Relaxed surfaces of TiAl9 (Cmmm)

Miller indices refer to the conventional cell with roughly a = 3.9 Å, b = 20.4 Å, c = 3.9 Å. A slab's termination, or an adsorbate's site, needn't be the most stable one. Unless it was free, the lattice is the bulk crystal's, which may come from another functional.

A (010) slab (18 Al and 2 Ti atoms), relaxed in r2SCAN:
20
Lattice="3.9238 0 0 0 3.9392 0 0 0 33.1638" pbc="T T F"
Al 0 0 7.349
Al 1.962 1.97 7.333
Al 1.962 0 9.419
Al 0 1.97 9.418
Ti 0 0 11.461
Al 1.962 1.97 11.455
Al 1.962 0 13.505
Al 0 1.97 13.489
Al 1.962 1.97 15.532
Al 0 0 15.578
Al 1.962 0 17.632
Al 0 1.97 17.586
Al 0 0 19.674
Al 1.962 1.97 19.659
Al 1.962 0 21.709
Ti 0 1.97 21.702
Al 0 0 23.746
Al 1.962 1.97 23.745
Al 1.962 0 25.831
Al 0 1.97 25.815

A (151) slab (45 Al and 5 Ti atoms), relaxed in r2SCAN:
50
Lattice="5.5599 0 0 1.4172 12.369 0 0 0 23.9246" pbc="T T F"
Al 2.749 3.156 7.239
Al 1.361 0.743 7.319
Al 4.166 0.731 7.317
Al 1.345 5.596 7.288
Al 4.193 5.572 7.327
Al 2.797 8.014 7.294
Al 5.554 8.078 7.319
Al 4.189 10.657 7.297
Al 1.412 10.571 7.368
Ti 5.54 3.126 7.53
Al 2.786 6.48 9.644
Al 5.561 6.503 9.635
Al 1.422 8.961 9.606
Al 4.194 9.008 9.615
Al 5.546 1.546 9.698
Ti 2.764 1.573 9.722
Al 1.395 4.03 9.683
Al 4.143 4.02 9.69
Al 2.794 11.499 9.651
Al 5.589 11.496 9.654
Al 1.412 7.434 11.934
Al 4.198 7.409 11.922
Al 2.813 9.908 11.917
Al 5.594 9.921 11.918
Ti 0 0 11.962
Al 2.78 0 11.962
Al 1.383 2.448 12.006
Al 4.164 2.461 12.008
Al 5.565 4.935 11.99
Al 2.78 4.96 12.003
Al 2.834 8.349 14.235
Al 5.582 8.339 14.242
Al 1.431 10.823 14.226
Ti 4.213 10.796 14.203
Al 1.388 0.873 14.27
Al 4.184 0.87 14.274
Al 2.783 3.361 14.309
Al 5.555 3.408 14.319
Al 1.416 5.866 14.289
Al 4.192 5.889 14.28
Ti 1.437 9.243 16.394
Al 2.788 1.712 16.627
Al 5.565 1.798 16.556
Al 1.423 4.291 16.605
Al 4.18 4.355 16.63
Al 2.784 6.797 16.598
Al 5.632 6.773 16.636
Al 2.811 11.638 16.607
Al 5.616 11.626 16.605
Al 4.228 9.213 16.685

A (131) slab (36 Al and 4 Ti atoms), relaxed in r2SCAN:
40
Lattice="5.5599 0 0 -1.3737 11.049 0 0 0 24.4971" pbc="T T F"
Al -0.014 5.609 7.361
Al 2.763 5.7 7.382
Al 1.409 3.323 7.875
Al 4.115 3.307 7.853
Al -0.024 0.975 8.289
Ti 2.767 1.014 8.553
Al 0.014 9.72 8.83
Al 2.776 9.72 8.837
Al 4.184 7.343 9.157
Al 1.402 7.272 9.287
Al -0.011 4.785 9.947
Al 2.78 4.801 9.935
Al 1.358 2.396 10.493
Al 4.18 2.4 10.489
Ti 5.551 0.021 11.025
Al 1.399 11.024 10.99
Al 0.006 8.642 11.396
Al 2.797 8.643 11.385
Al 1.401 6.209 11.896
Al 4.177 6.247 11.878
Al -0.006 3.79 12.601
Al 2.778 3.753 12.619
Al 1.39 1.358 13.101
Al 4.158 1.357 13.112
Ti 1.404 9.979 13.472
Al 4.182 10.025 13.507
Al 0.037 7.604 14.004
Al 2.776 7.6 14.008
Al 1.407 5.215 14.55
Al 4.176 5.199 14.562
Al -0.006 2.728 15.21
Al 2.772 2.657 15.34
Al 1.382 0.28 15.667
Al 4.179 0.28 15.66
Ti 4.189 8.986 15.944
Al 1.419 9.025 16.208
Al -0.014 6.677 16.622
Al 2.841 6.693 16.645
Al 4.193 4.3 17.116
Al 1.409 4.391 17.136

A (041) slab (72 Al and 8 Ti atoms), relaxed in r2SCAN:
80
Lattice="7.8783 0 0 -1.9696 12.8948 0 0 0 27.1539" pbc="T T F"
Al 3.937 11.677 7.512
Al 1.97 1.607 7.734
Al 5.904 1.58 7.761
Al 1.977 4.342 8.026
Al 5.899 4.339 8.008
Al 1.977 7.154 8.387
Al 5.895 7.16 8.38
Al 2.04 10.032 8.556
Al 5.832 10.034 8.551
Ti -0.004 0.031 8.979
Ti 3.94 0.026 8.98
Al 0.002 2.755 9.249
Al 3.936 2.753 9.253
Al -0.002 5.583 9.488
Al 3.938 5.591 9.507
Al -0.003 8.45 9.738
Al 3.941 8.457 9.804
Al -0.007 11.262 9.972
Al 3.941 11.291 10.193
Al 1.969 1.162 10.496
Al 5.908 1.175 10.528
Al 1.967 3.942 10.8
Al 5.91 3.939 10.797
Al 1.962 6.827 11.094
Al 5.913 6.822 11.09
Al 1.954 9.676 11.356
Al 5.923 9.675 11.367
Al 1.953 12.46 11.73
Al 5.927 12.455 11.727
Ti 0.001 2.341 12.098
Ti 3.937 2.348 12.093
Al 0.001 5.19 12.286
Al 3.936 5.192 12.289
Al -0.002 8.082 12.6
Al 3.94 8.084 12.594
Al 0.001 10.841 12.924
Al 3.938 10.837 12.956
Al 5.905 0.739 13.304
Al 1.973 0.75 13.3
Al 1.969 3.587 13.576
Al 5.91 3.577 13.578
Al 1.973 6.424 13.85
Al 5.905 6.413 13.854
Al 1.971 9.221 14.198
Al 5.907 9.217 14.23
Al 1.969 11.975 14.56
Al 5.911 11.976 14.554
Al -0.001 1.974 14.868
Al 3.943 1.972 14.865
Ti -0.001 4.823 15.056
Ti 3.941 4.815 15.061
Al -0.019 7.604 15.426
Al 3.956 7.598 15.424
Al -0.014 10.384 15.787
Al 3.955 10.383 15.798
Al 1.966 0.342 16.064
Al 5.916 0.337 16.06
Al 1.968 3.224 16.357
Al 5.911 3.222 16.354
Al 1.97 5.989 16.626
Al 5.909 6.002 16.658
Al 1.967 8.768 16.961
Al 5.916 8.797 17.182
Al 1.968 11.602 17.35
Al 5.912 11.608 17.416
Al 3.94 1.573 17.647
Al 0.002 1.581 17.666
Al -0.002 4.409 17.905
Al 3.942 4.411 17.901
Ti 0.004 7.133 18.175
Ti 3.939 7.138 18.174
Al 0.076 10.025 18.603
Al 3.869 10.027 18.598
Al 1.983 0.004 18.774
Al 5.901 0.009 18.767
Al 1.979 2.825 19.146
Al 5.902 2.822 19.128
Al 1.974 5.584 19.393
Al 5.908 5.556 19.42
Al 1.972 8.382 19.642
